Relaxed surfaces of HfGe (Pnma)

Miller indices refer to the conventional cell with roughly a = 7.1 Å, b = 3.9 Å, c = 5.3 Å. A slab's termination, or an adsorbate's site, needn't be the most stable one. Unless it was free, the lattice is the bulk crystal's, which may come from another functional.

A (001) slab with H added as an adsorbate (Ge16HHf16), relaxed in RPBE with the first 20 atoms held:
33
Lattice="-7.9661 0 0 -3.9831 -7.0345 0 0 0 24.3331" pbc="T T F"
Ge -8.962 -3.258 6.254
Ge -4.979 -3.258 6.254
Hf -6.97 -1.431 6.475
Hf -2.987 -1.431 6.475
Ge -8.962 -6.573 6.902
Ge -4.979 -6.573 6.902
Hf -6.97 -4.727 7.532
Hf -2.987 -4.727 7.532
Hf -8.962 -2.237 8.955
Hf -4.979 -2.237 8.955
Ge -6.97 -0.328 9.07
Ge -2.987 -0.328 9.07
Hf -8.962 -5.796 10.124
Hf -4.979 -5.796 10.124
Ge -6.97 -3.852 10.096
Ge -2.987 -3.852 10.096
Ge -8.962 -3.182 11.737
Ge -4.979 -3.182 11.737
Hf -6.97 -1.238 11.709
Hf -2.987 -1.238 11.709
Ge -8.962 -6.705 12.763
Ge -4.979 -6.693 12.791
Hf -6.987 -4.788 12.87
Hf -2.97 -4.788 12.87
Hf -8.961 -2.307 14.303
Hf -4.979 -2.303 14.294
Ge -6.962 -0.413 14.839
Ge -2.995 -0.414 14.838
Hf -8.961 -5.573 15.378
Ge -2.989 -3.774 15.55
Hf -4.979 -5.636 15.552
Ge -6.969 -3.774 15.551
H -4.977 -6.513 17.209
